Relaxed structures from a DFT study of interstitial H in amorphous In-Ga-Zn oxide (In:Ga:Zn = 1:3:2)

They can include metastable forms and reference structures, such as a clean host or a free molecule. Learned potentials proposed many of the starting structures, and made any amorphous part.

A periodic cell (Ga36HIn12O96Zn24, charge +1), relaxed in HSE06:
169
Lattice="12.808 0 0 0 12.808 0 0 0 12.808" pbc="T T T"
Ga 4.905 7.841 0.011
O 0.466 2.764 0.193
O 1.56 9.717 0.248
Ga 1.855 7.906 0.309
Ga 4.864 4.763 0.372
O 10.484 1.6 0.566
O 7.842 12.541 0.582
O 7.822 2.269 0.762
O 9.928 4.539 0.81
O 10.34 7.825 0.784
O 4.765 9.515 0.808
In 1.653 0.978 0.893
Ga 8.082 10.803 0.894
O 5.13 0.33 1.116
O 5.126 6.424 1.202
O 2.658 11.986 1.431
Ga 6.83 0.916 1.543
O 12.065 10.655 1.461
In 10.864 12.412 1.54
O 5.463 3.535 1.61
O 7.941 7.107 1.652
Ga 10.016 2.938 1.758
Zn 9.62 6.161 1.821
Ga 0.472 3.55 1.954
O 2.397 7.653 2.048
O 2.153 2.669 2.08
O 9.486 10.839 2.106
O 0.105 0.274 2.219
Zn 0.962 11.223 2.227
In 10.869 9.178 2.317
O 7.048 10.3 2.322
Ga 6.434 6.701 2.527
Ga 4.11 12.409 2.482
Ga 5.36 9.588 2.615
O 11.669 3.028 2.791
O 0.701 5.143 2.785
O 12.379 7.942 2.927
In 3.949 3.041 2.961
Zn 6.993 3.5 3.046
Zn 2.433 5.973 3.127
O 10.214 0.627 3.24
O 8.891 2.976 3.266
Ga 1.304 8.415 3.319
O 6.956 0.921 3.367
O 5.726 8.046 3.513
O 4.496 10.946 3.479
O 3.828 0.98 3.69
O 10.071 5.859 3.672
O 3.885 4.965 3.764
O 6.95 5.436 3.809
O 1.335 10.154 3.774
Ga 8.298 10.425 3.752
In 12.142 1.072 4.016
O 9.584 9.101 3.956
Ga 8.656 1.07 4.105
In 12.219 6.258 4.158
O 5.553 3.056 4.441
Zn 10.534 3.757 4.462
O 1.606 7.145 4.641
O 1.15 1.913 4.755
Ga 8.537 5.786 4.786
O 8.69 11.958 4.919
Zn 5.527 1.195 5.005
O 12.12 11.97 4.985
Ga 2.611 0.972 5.174
Ga 5.128 4.795 5.164
O 7.118 9.964 5.181
Ga 0.795 10.993 5.341
O 4.177 8.873 5.535
O 2.337 12.001 5.484
O 11.286 2.208 5.601
O 12.033 4.797 5.608
Zn 6.095 8.365 5.558
Ga 9.809 8.447 5.629
Zn 0.436 3.351 5.732
O 11.461 7.67 5.661
In 4.105 10.86 5.667
O 9.192 4.433 5.811
O 8.397 1.612 5.891
O 8.382 7.285 5.901
Zn 10.491 11.645 5.906
O 5.648 12.322 5.969
Ga 7.282 11.516 6.154
In 2.949 7.387 6.266
O 3.835 1.455 6.434
O 6.492 4.713 6.423
O 4.122 5.677 6.517
Zn 7.76 3.324 6.669
O 9.942 9.949 6.707
Ga 10.031 1.679 6.817
O 0.621 9.881 6.755
Ga 12.586 8.248 6.931
Zn 10.573 4.863 7.167
O 1.536 3.628 7.345
O 1.104 7.063 7.391
O 10.544 0.08 7.525
O 6.367 7.854 7.479
Ga 4.015 0.234 7.811
H 12.688 3.66 7.845
O 3.75 11.236 7.833
Ga 8.072 7.098 7.894
O 7.678 11.326 7.94
O 9.892 6.437 8.021
O 9.626 2.973 8.059
Zn 1.136 5.326 8.134
O 3.39 8.231 8.148
In 5.452 5.043 8.17
Ga 9.119 10.256 8.317
O 12.073 4.172 8.41
O 11.899 8.679 8.59
Ga 2.429 2.741 8.663
O 6.898 3.103 8.679
Zn 0.269 10.312 8.74
O 2.567 0.924 8.817
Ga 5.065 7.968 8.768
O 5.389 0.6 8.951
O 4.115 3.476 9.004
O 8.858 8.574 9.039
O 7.303 5.871 9.06
Ga 10.528 7.643 9.233
Zn 1.804 7.863 9.233
Ga 11.136 12.726 9.265
Ga 3.489 10.304 9.425
O 0.039 12.082 9.382
Ga 5.469 2.325 9.539
Ga 8.517 2.618 9.458
Zn 7.024 12.413 9.458
O 10.036 11.185 9.644
O 4.873 6.358 9.735
O 1.784 9.692 9.779
O 1.567 6.028 9.923
O 5.06 9.436 9.855
O 8.45 0.864 10.044
Ga 12.149 3.148 9.976
O 1.197 2.939 10.122
O 11.352 1.513 10.269
In 1.697 0.062 10.499
Zn 3.323 5.913 10.849
Ga 6.905 6.196 10.826
O 11.145 6.927 10.77
O 3.369 11.538 11.011
O 8.803 3.31 11.14
Zn 0.012 5.816 11.053
Zn 6.435 9.829 11.15
O 11.536 4.346 11.195
O 6.359 11.712 11.157
O 5.763 2.006 11.304
Ga 10.004 10.6 11.397
O 8.646 6.203 11.564
O 11.538 9.629 11.57
O 6.445 7.874 11.742
In 4.821 0.214 11.758
Ga 9.797 4.773 11.77
O 6.1 4.866 11.812
O 2.875 1.275 11.934
Zn 2.158 3.147 11.872
O 3.3 7.561 12.003
In 8.905 0.99 12.065
Zn 12 1.443 12.181
Zn 7.014 3.253 12.164
Ga 11.569 7.928 12.244
O 8.462 9.799 12.171
O 0.456 12.688 12.195
O 3.26 4.623 12.318
O 10.31 12.155 12.261
Zn 0.064 10.762 12.402
O 0.344 7.057 12.553
Zn 8.386 7.784 12.714
Zn 3.223 10.582 12.798

A periodic cell (Ga36HIn12O96Zn24, charge -1), relaxed in r2SCAN:
169
Lattice="12.808 0 0 0 12.808 0 0 0 12.808" pbc="T T T"
Ga 4.896 7.814 0.009
O 0.538 2.902 0.237
Ga 1.836 7.789 0.233
O 1.552 9.612 0.204
Ga 4.788 4.747 0.363
O 10.492 1.654 0.494
O 7.911 12.722 0.471
O 10.338 7.765 0.744
In 1.605 0.987 0.824
O 9.951 4.496 0.834
O 4.766 9.506 0.789
Ga 8.131 10.951 0.803
O 7.761 2.525 1.133
O 5.179 0.272 1.167
O 5.067 6.413 1.235
O 12.112 10.646 1.407
O 2.679 11.974 1.398
In 10.992 12.469 1.406
Ga 6.86 0.949 1.558
O 5.335 3.546 1.615
O 7.936 7.02 1.652
Ga 9.97 2.884 1.814
Zn 9.639 6.124 1.827
Ga 0.517 3.57 2.022
O 2.42 7.618 1.986
O 9.523 10.906 2.042
O 0.149 0.271 2.23
O 2.117 2.585 2.17
In 10.882 9.19 2.238
O 7.077 10.386 2.225
Zn 0.987 11.228 2.189
Ga 6.412 6.663 2.528
Ga 4.101 12.393 2.504
Ga 5.415 9.623 2.578
O 11.702 3.029 2.806
O 0.764 5.191 2.766
O 12.406 7.943 2.849
Zn 7.037 3.454 2.902
In 3.919 3.019 3.017
O 10.29 0.681 3.12
Zn 2.511 5.988 3.122
Ga 1.336 8.423 3.245
O 7.043 0.803 3.385
O 8.977 3.012 3.409
O 5.774 8.072 3.479
O 4.513 10.928 3.491
O 3.852 0.951 3.736
O 10.072 5.867 3.688
O 1.371 10.16 3.734
Ga 8.348 10.459 3.662
O 3.89 4.944 3.841
O 6.914 5.407 3.859
O 9.612 9.107 3.896
In 12.196 1.098 4.021
Ga 8.759 1.022 4.063
In 12.266 6.272 4.123
O 5.645 3.017 4.378
Zn 10.584 3.752 4.514
O 1.651 7.179 4.598
O 1.17 1.917 4.849
Ga 8.552 5.747 4.806
O 8.799 11.929 4.88
Zn 5.579 1.179 4.988
O 12.148 11.965 4.968
Ga 5.251 4.781 5.142
O 7.149 9.989 5.083
Ga 2.638 0.98 5.239
Ga 0.836 10.989 5.313
Zn 6.152 8.378 5.515
O 4.229 8.885 5.545
O 2.376 11.989 5.516
O 12.057 4.807 5.556
O 11.49 7.711 5.598
Ga 9.802 8.432 5.583
O 11.393 2.218 5.691
In 4.177 10.883 5.721
O 8.646 1.555 5.826
O 8.31 7.317 5.803
O 9.243 4.454 5.924
Zn 10.546 11.62 5.928
Zn 0.358 3.271 5.992
O 5.739 12.334 5.96
Ga 7.362 11.509 6.102
In 2.997 7.361 6.249
O 3.924 1.437 6.452
Zn 7.81 3.186 6.487
O 6.516 4.511 6.482
O 4.324 5.758 6.505
O 0.646 9.881 6.734
O 9.912 9.925 6.699
Ga 10.143 1.693 6.928
Ga 12.613 8.239 6.905
Zn 10.73 5.063 7.124
O 1.691 3.677 7.289
O 1.135 7.056 7.339
O 10.599 0.031 7.544
O 6.43 8.049 7.482
H 7.677 2.136 7.8
O 9.905 6.668 7.834
Ga 3.998 0.322 7.92
Ga 8.079 7.22 7.877
O 3.844 11.292 7.904
O 7.659 11.333 7.918
Zn 0.986 5.28 8.062
O 3.425 8.178 8.145
In 5.496 4.951 8.231
Ga 9.102 10.273 8.322
O 10.023 2.882 8.389
O 12.025 4.663 8.52
O 11.951 8.672 8.584
Ga 2.259 2.778 8.747
Zn 0.317 10.287 8.721
O 2.456 0.937 8.782
Ga 5.107 7.961 8.76
O 7.355 5.989 9.014
O 8.877 8.633 9.146
O 5.294 0.736 9.159
O 3.911 3.524 9.245
Ga 10.551 7.668 9.219
Zn 1.829 7.804 9.217
Ga 8.298 2.6 9.304
Ga 11.147 12.683 9.309
O 6.637 3.514 9.405
O 0.039 12.027 9.383
Zn 6.917 12.407 9.434
Ga 11.663 3.171 9.517
Ga 3.509 10.321 9.475
O 10.04 11.163 9.651
O 4.947 6.348 9.764
O 1.814 9.643 9.759
O 8.341 0.833 9.931
Ga 5.263 2.444 9.914
O 1.578 5.984 9.879
O 5.058 9.404 9.896
O 0.927 2.864 10.089
O 11.266 1.45 10.315
In 1.602 0.131 10.514
O 11.114 6.808 10.712
Zn 12.731 5.608 10.825
Zn 3.322 5.864 10.767
Ga 6.864 6.13 10.794
O 3.333 11.529 11.038
O 8.763 3.139 11.171
O 11.406 4.108 11.175
Zn 6.46 9.775 11.176
O 6.355 11.656 11.161
Ga 10.022 10.483 11.37
O 11.559 9.514 11.547
O 5.693 1.975 11.623
O 8.611 6.119 11.567
Zn 2.075 3.199 11.729
In 4.798 0.132 11.821
In 9.096 0.966 11.832
Ga 9.707 4.663 11.794
O 6.462 7.836 11.768
O 2.841 1.332 11.887
O 6.118 4.857 11.907
O 3.319 7.515 11.953
Zn 11.888 2.233 12.051
Ga 11.591 7.786 12.2
O 8.456 9.776 12.176
O 10.294 12.052 12.23
O 0.459 12.613 12.227
Zn 7.051 3.225 12.272
O 3.204 4.624 12.273
Zn 0.1 10.706 12.329
O 0.355 6.891 12.449
Zn 8.359 7.729 12.713
Zn 3.194 10.529 12.799

A periodic cell (Ga36HIn12O96Zn24, charge -1), relaxed in HSE06:
169
Lattice="12.808 0 0 0 12.808 0 0 0 12.808" pbc="T T T"
Ga 4.9 7.817 0.016
O 0.527 2.892 0.247
Ga 1.833 7.785 0.239
O 1.554 9.603 0.205
Ga 4.782 4.764 0.355
O 10.482 1.652 0.504
O 7.889 12.697 0.477
In 1.583 0.979 0.821
O 9.948 4.488 0.841
O 10.339 7.771 0.754
O 4.77 9.505 0.794
Ga 8.144 10.938 0.818
O 7.718 2.501 1.123
O 5.169 0.264 1.162
O 5.079 6.419 1.236
O 12.104 10.642 1.418
O 2.667 11.979 1.4
In 10.99 12.462 1.42
Ga 6.85 0.926 1.566
O 5.313 3.561 1.601
O 7.931 7.011 1.657
Ga 10.001 2.887 1.827
Zn 9.637 6.122 1.829
Ga 0.518 3.559 2.031
O 2.394 7.601 1.991
O 9.53 10.9 2.051
O 0.136 0.27 2.229
O 2.114 2.574 2.162
In 10.886 9.185 2.244
O 7.092 10.373 2.235
Zn 0.98 11.23 2.193
Ga 6.412 6.667 2.54
Ga 4.089 12.391 2.497
Ga 5.422 9.629 2.579
O 11.707 3.017 2.812
O 0.743 5.178 2.779
Zn 7.03 3.436 2.891
O 12.392 7.937 2.876
In 3.915 3.014 2.995
O 10.294 0.671 3.127
Zn 2.489 5.974 3.144
Ga 1.326 8.41 3.252
O 7.051 0.792 3.385
O 8.978 3.001 3.392
O 5.771 8.079 3.475
O 4.518 10.934 3.48
O 3.839 0.951 3.72
O 10.066 5.858 3.691
O 1.352 10.147 3.728
Ga 8.358 10.453 3.672
O 3.861 4.909 3.853
O 6.906 5.414 3.877
O 9.633 9.115 3.904
In 12.192 1.093 4.025
Ga 8.762 1.019 4.063
In 12.25 6.263 4.128
O 5.635 3.005 4.34
Zn 10.566 3.738 4.535
O 1.659 7.181 4.605
O 1.159 1.905 4.844
Ga 8.552 5.753 4.806
O 8.799 11.926 4.882
Zn 5.565 1.171 4.972
O 12.156 11.971 4.97
Ga 5.24 4.761 5.134
O 7.171 9.982 5.092
Ga 2.628 0.97 5.219
Ga 0.835 10.985 5.301
O 12.043 4.802 5.549
Zn 6.14 8.394 5.52
O 4.224 8.912 5.547
O 2.375 11.98 5.495
O 11.489 7.695 5.614
Ga 9.812 8.437 5.588
O 11.394 2.213 5.694
In 4.174 10.899 5.718
O 8.665 1.558 5.82
O 8.331 7.316 5.81
O 9.22 4.458 5.931
Zn 10.551 11.628 5.929
O 5.743 12.319 5.941
Zn 0.363 3.274 5.985
Ga 7.366 11.505 6.102
In 3.014 7.371 6.239
O 3.908 1.415 6.432
Zn 7.815 3.17 6.518
O 6.441 4.404 6.5
O 4.366 5.806 6.476
O 0.635 9.883 6.718
O 9.928 9.929 6.702
Ga 10.147 1.694 6.936
Ga 12.626 8.236 6.899
Zn 10.72 5.072 7.125
O 1.687 3.68 7.293
O 1.153 7.06 7.322
O 10.613 0.038 7.55
O 6.44 8.062 7.483
H 7.726 2.073 7.821
Ga 3.987 0.333 7.917
O 9.896 6.668 7.852
Ga 8.084 7.241 7.888
O 3.833 11.308 7.9
O 7.682 11.345 7.912
Zn 0.986 5.288 8.069
O 3.438 8.184 8.126
In 5.496 4.954 8.232
Ga 9.126 10.294 8.32
O 10.034 2.877 8.399
O 12.023 4.671 8.512
O 11.968 8.668 8.575
Ga 5.111 7.958 8.749
Zn 0.336 10.297 8.7
O 2.471 0.958 8.816
Ga 2.268 2.796 8.752
O 7.335 6.016 9.013
O 5.323 0.751 9.099
O 8.897 8.653 9.134
O 3.942 3.521 9.202
Ga 10.562 7.682 9.211
Zn 1.838 7.818 9.188
Ga 8.323 2.585 9.325
Ga 11.175 12.695 9.308
O 6.673 3.515 9.397
O 0.062 12.034 9.374
Zn 6.928 12.424 9.429
Ga 11.681 3.189 9.517
Ga 3.523 10.33 9.466
O 4.934 6.348 9.745
O 1.833 9.656 9.739
O 10.061 11.177 9.657
Ga 5.29 2.44 9.867
O 1.572 6.012 9.877
O 5.06 9.402 9.881
O 8.358 0.83 9.973
O 0.948 2.939 10.086
O 11.323 1.465 10.294
In 1.62 0.106 10.523
O 11.112 6.834 10.71
Zn 12.725 5.632 10.825
Zn 3.312 5.879 10.769
Ga 6.865 6.131 10.795
O 3.345 11.533 11.04
O 6.329 11.666 11.143
O 8.76 3.125 11.197
O 11.394 4.121 11.172
Zn 6.453 9.785 11.165
Ga 10.018 10.503 11.375
O 5.667 1.971 11.584
O 8.609 6.108 11.572
O 11.541 9.522 11.563
Zn 2.075 3.19 11.745
In 4.794 0.14 11.825
Ga 9.694 4.649 11.806
O 6.458 7.837 11.767
In 9.067 0.961 11.878
O 2.824 1.319 11.9
O 6.111 4.864 11.901
O 3.321 7.513 11.973
Zn 11.864 2.257 12.051
Ga 11.579 7.795 12.202
O 8.456 9.785 12.178
O 0.475 12.591 12.222
Zn 7.016 3.214 12.264
O 3.206 4.627 12.264
Zn 0.096 10.693 12.343
O 10.278 12.059 12.256
O 0.343 6.905 12.455
Zn 8.35 7.721 12.718
Zn 3.188 10.528 12.805

A periodic cell (Ga36HIn12O96Zn24, charge -1), relaxed in r2SCAN:
169
Lattice="12.808 0 0 0 12.808 0 0 0 12.808" pbc="T T T"
Ga 4.881 7.791 0.058
Zn 3.222 10.501 0.052
O 0.564 2.861 0.22
Ga 1.815 7.807 0.234
O 1.548 9.638 0.266
O 10.451 1.573 0.426
Ga 4.796 4.675 0.4
O 7.916 12.756 0.497
In 1.623 0.968 0.803
O 9.955 4.377 0.839
O 10.381 7.748 0.818
O 4.796 9.489 0.83
Ga 8.228 10.988 0.81
O 5.217 0.25 1.22
O 5.097 6.359 1.243
O 7.782 2.527 1.272
O 12.093 10.602 1.42
O 2.711 11.984 1.431
In 10.96 12.428 1.362
Ga 6.897 0.916 1.649
O 5.326 3.499 1.693
O 7.998 6.966 1.728
Ga 9.915 2.744 1.847
Zn 9.71 6.041 1.76
Ga 0.553 3.557 1.997
O 2.436 7.603 1.973
O 0.134 0.22 2.148
O 9.557 10.903 2.136
Zn 1.002 11.16 2.128
O 2.158 2.569 2.174
In 10.896 9.165 2.322
O 7.132 10.454 2.271
Ga 6.433 6.638 2.535
Ga 5.495 9.65 2.594
Ga 4.121 12.403 2.552
O 11.739 3 2.752
O 0.838 5.166 2.769
O 10.187 0.787 3.024
Zn 7.03 3.418 2.987
O 12.45 7.971 2.974
In 3.914 3.05 3.133
Zn 2.59 5.981 3.103
Ga 1.41 8.418 3.269
O 7.038 0.891 3.494
O 8.996 3.067 3.515
O 5.833 8.075 3.468
O 4.55 10.924 3.525
O 10.195 5.816 3.619
O 1.453 10.162 3.72
Ga 8.411 10.501 3.713
O 3.911 0.965 3.8
In 12.217 1.045 3.894
O 3.997 5.008 3.882
O 6.941 5.363 3.856
In 12.352 6.245 4.133
O 9.726 9.195 4.064
Ga 8.757 1.132 4.186
Zn 10.682 3.773 4.48
O 5.669 3.067 4.583
O 1.743 7.159 4.604
Ga 8.652 5.687 4.669
O 1.205 1.832 4.819
O 12.147 11.906 4.868
O 8.834 12.007 4.961
Zn 5.608 1.198 5.1
O 7.209 10.007 5.124
Ga 5.408 4.837 5.203
Ga 2.67 0.926 5.276
Ga 0.848 10.965 5.287
O 11.408 2.144 5.46
Zn 6.262 8.355 5.503
O 12.186 4.787 5.582
O 8.268 7.243 5.64
O 4.329 8.828 5.572
O 2.402 11.937 5.551
Ga 9.77 8.364 5.713
In 4.219 10.834 5.731
O 11.42 7.5 5.76
Zn 0.386 3.183 5.914
O 9.441 4.598 5.949
Zn 10.61 11.477 5.907
O 8.607 1.683 6.011
O 5.753 12.319 6.02
Ga 7.391 11.52 6.156
In 3.086 7.305 6.258
O 3.907 1.406 6.537
O 6.835 4.922 6.613
O 4.318 5.575 6.576
O 0.535 9.877 6.71
Ga 10.295 1.543 6.761
O 9.905 9.87 6.812
Zn 8.138 3.45 6.896
Ga 12.625 8.193 6.934
Zn 10.926 5.358 7.096
O 1.587 3.615 7.326
O 1.212 7.062 7.312
Ga 7.824 6.53 7.529
O 6.476 7.831 7.48
O 10.75 12.759 7.471
O 9.674 6.81 7.864
O 3.838 11.215 7.904
Ga 3.938 0.239 7.965
O 10.857 2.85 7.992
Zn 1.04 5.29 8.047
O 7.65 11.305 7.969
O 3.503 8.142 8.148
H 9.938 3.144 8.316
In 5.382 4.855 8.315
Ga 9.163 10.369 8.423
O 11.957 8.559 8.621
Ga 2.22 2.703 8.741
O 12.037 5.009 8.716
O 2.376 0.871 8.784
Ga 5.178 7.9 8.786
Zn 0.279 10.209 8.765
O 6.373 3.13 8.966
O 7.329 5.73 9.14
Zn 1.895 7.783 9.212
O 5.122 0.572 9.338
Ga 8.184 2.765 9.336
Ga 10.427 7.713 9.287
Ga 11.264 12.756 9.279
O 3.777 3.483 9.397
O 0.096 11.977 9.386
Ga 11.919 3.274 9.55
Ga 3.571 10.246 9.486
Zn 6.88 12.395 9.453
O 9.175 9.04 9.739
O 1.851 9.618 9.741
O 10.034 11.424 9.679
O 4.932 6.314 9.807
O 8.203 0.946 9.859
O 1.631 5.989 9.874
O 5.162 9.38 9.871
Ga 5.114 2.328 9.988
O 0.91 2.908 10.077
O 11.216 1.493 10.314
In 1.676 12.785 10.55
Zn 12.66 5.749 10.672
Zn 3.309 5.855 10.841
O 10.996 6.816 10.769
Ga 6.855 6.088 10.888
O 3.396 11.443 11.08
O 8.659 3.158 11.193
O 11.393 4.11 11.184
Zn 6.536 9.719 11.217
Ga 9.91 10.305 11.201
O 6.438 11.612 11.198
O 11.549 9.506 11.517
In 9.129 0.836 11.691
O 5.694 1.946 11.665
Zn 2.103 3.178 11.73
O 8.574 6.087 11.69
Ga 9.687 4.628 11.81
O 6.434 7.768 11.814
In 4.873 0.055 11.862
O 2.854 1.295 11.852
O 6.072 4.724 11.873
O 3.313 7.539 11.975
Zn 11.827 2.303 12.079
Ga 11.564 7.803 12.216
O 0.48 12.548 12.229
O 3.191 4.612 12.343
O 8.395 9.696 12.288
Zn 0.04 10.669 12.334
O 10.102 11.837 12.288
Zn 7.058 3.142 12.392
O 0.348 6.931 12.406
Zn 8.355 7.726 12.796

A periodic cell (Ga36HIn12O96Zn24, charge -1), relaxed in HSE06:
169
Lattice="12.808 0 0 0 12.808 0 0 0 12.808" pbc="T T T"
Ga 4.883 7.789 0.064
Zn 3.216 10.502 0.059
O 0.554 2.852 0.232
Ga 1.812 7.802 0.24
O 1.55 9.63 0.268
O 10.44 1.567 0.434
Ga 4.797 4.687 0.399
O 7.906 12.737 0.501
In 1.608 0.962 0.806
O 9.946 4.376 0.841
O 10.386 7.753 0.828
O 4.795 9.482 0.836
Ga 8.236 10.975 0.818
O 5.217 0.242 1.214
O 5.106 6.363 1.247
O 7.757 2.513 1.264
O 12.088 10.602 1.436
O 2.704 11.991 1.437
In 10.954 12.42 1.376
Ga 6.895 0.903 1.649
O 5.311 3.506 1.688
O 7.992 6.967 1.724
Ga 9.926 2.751 1.845
Zn 9.704 6.044 1.764
Ga 0.548 3.544 2.007
O 2.41 7.586 1.979
O 0.122 0.221 2.148
O 9.56 10.89 2.136
Zn 0.999 11.165 2.137
O 2.154 2.563 2.173
In 10.902 9.161 2.325
O 7.142 10.442 2.276
Ga 6.436 6.643 2.541
Ga 4.12 12.401 2.545
Ga 5.5 9.652 2.594
O 11.732 2.987 2.749
O 0.813 5.152 2.782
O 10.198 0.762 3.038
Zn 7.026 3.407 2.983
O 12.439 7.965 3.001
In 3.912 3.044 3.118
Zn 2.566 5.965 3.123
Ga 1.401 8.404 3.278
O 7.045 0.885 3.489
O 8.998 3.048 3.497
O 5.833 8.078 3.467
O 4.554 10.928 3.515
O 10.183 5.806 3.623
O 1.436 10.147 3.718
Ga 8.418 10.493 3.717
O 3.904 0.967 3.786
In 12.213 1.037 3.899
O 3.98 4.981 3.885
O 6.941 5.364 3.857
In 12.331 6.237 4.134
O 9.738 9.195 4.062
Ga 8.762 1.126 4.179
Zn 10.67 3.761 4.488
O 5.667 3.061 4.572
O 1.755 7.157 4.61
Ga 8.646 5.687 4.681
O 1.198 1.818 4.817
O 12.159 11.911 4.876
O 8.832 11.998 4.959
Zn 5.6 1.185 5.086
O 7.229 9.998 5.131
Ga 5.403 4.822 5.197
Ga 2.665 0.915 5.258
Ga 0.851 10.961 5.281
O 11.41 2.137 5.457
Zn 6.253 8.367 5.508
O 2.407 11.927 5.532
O 12.177 4.786 5.574
O 8.287 7.242 5.648
O 4.321 8.842 5.575
Ga 9.777 8.371 5.713
In 4.217 10.839 5.727
O 11.421 7.502 5.768
Zn 0.389 3.183 5.91
O 9.436 4.593 5.948
Zn 10.612 11.489 5.908
O 8.621 1.68 5.998
O 5.757 12.298 6
Ga 7.396 11.512 6.154
In 3.097 7.301 6.251
O 3.898 1.383 6.519
O 6.834 4.921 6.612
O 4.331 5.578 6.566
O 0.534 9.876 6.699
Ga 10.297 1.551 6.763
O 9.914 9.875 6.813
Zn 8.138 3.448 6.908
Ga 12.631 8.194 6.932
Zn 10.92 5.361 7.096
O 1.574 3.614 7.334
O 1.217 7.064 7.298
Ga 7.828 6.541 7.532
O 6.472 7.827 7.476
O 10.754 12.771 7.476
O 9.673 6.813 7.876
O 3.832 11.225 7.9
Ga 3.924 0.245 7.962
O 10.874 2.848 7.993
O 7.672 11.321 7.964
Zn 1.036 5.297 8.056
O 3.511 8.124 8.128
H 9.972 3.154 8.307
In 5.396 4.863 8.309
Ga 9.185 10.394 8.421
O 11.967 8.57 8.614
Ga 2.22 2.714 8.746
O 12.034 5.009 8.719
Zn 0.307 10.228 8.739
O 2.383 0.885 8.806
Ga 5.175 7.893 8.78
O 6.39 3.151 8.981
O 7.319 5.754 9.139
Zn 1.902 7.793 9.186
O 5.135 0.584 9.299
Ga 10.438 7.732 9.279
Ga 11.282 12.768 9.279
Ga 8.194 2.75 9.353
O 3.794 3.478 9.359
O 0.113 11.992 9.38
Ga 3.583 10.264 9.486
Zn 6.88 12.401 9.453
Ga 11.929 3.28 9.556
O 9.196 9.065 9.73
O 1.872 9.628 9.72
O 10.054 11.438 9.685
O 4.925 6.309 9.792
O 8.204 0.942 9.902
O 1.626 6.01 9.874
O 5.159 9.377 9.855
Ga 5.119 2.327 9.959
O 0.922 2.944 10.082
O 11.25 1.506 10.305
In 1.683 12.784 10.559
Zn 12.653 5.762 10.67
Zn 3.304 5.862 10.839
O 11 6.84 10.762
Ga 6.861 6.088 10.89
O 3.402 11.454 11.083
O 8.655 3.155 11.204
O 11.382 4.118 11.184
Zn 6.528 9.723 11.209
Ga 9.914 10.315 11.201
O 6.407 11.616 11.19
O 11.538 9.511 11.538
O 5.666 1.947 11.644
In 9.114 0.823 11.724
O 8.58 6.086 11.685
Zn 2.099 3.171 11.753
Ga 9.677 4.621 11.815
O 6.427 7.767 11.81
In 4.869 0.065 11.865
O 2.84 1.287 11.868
O 6.079 4.739 11.886
O 3.314 7.532 11.994
Zn 11.81 2.316 12.084
Ga 11.558 7.807 12.219
O 0.496 12.534 12.229
O 3.202 4.608 12.334
O 8.393 9.703 12.281
O 10.097 11.839 12.303
Zn 7.038 3.133 12.382
O 0.34 6.941 12.414
Zn 0.039 10.661 12.351
Zn 8.35 7.725 12.793
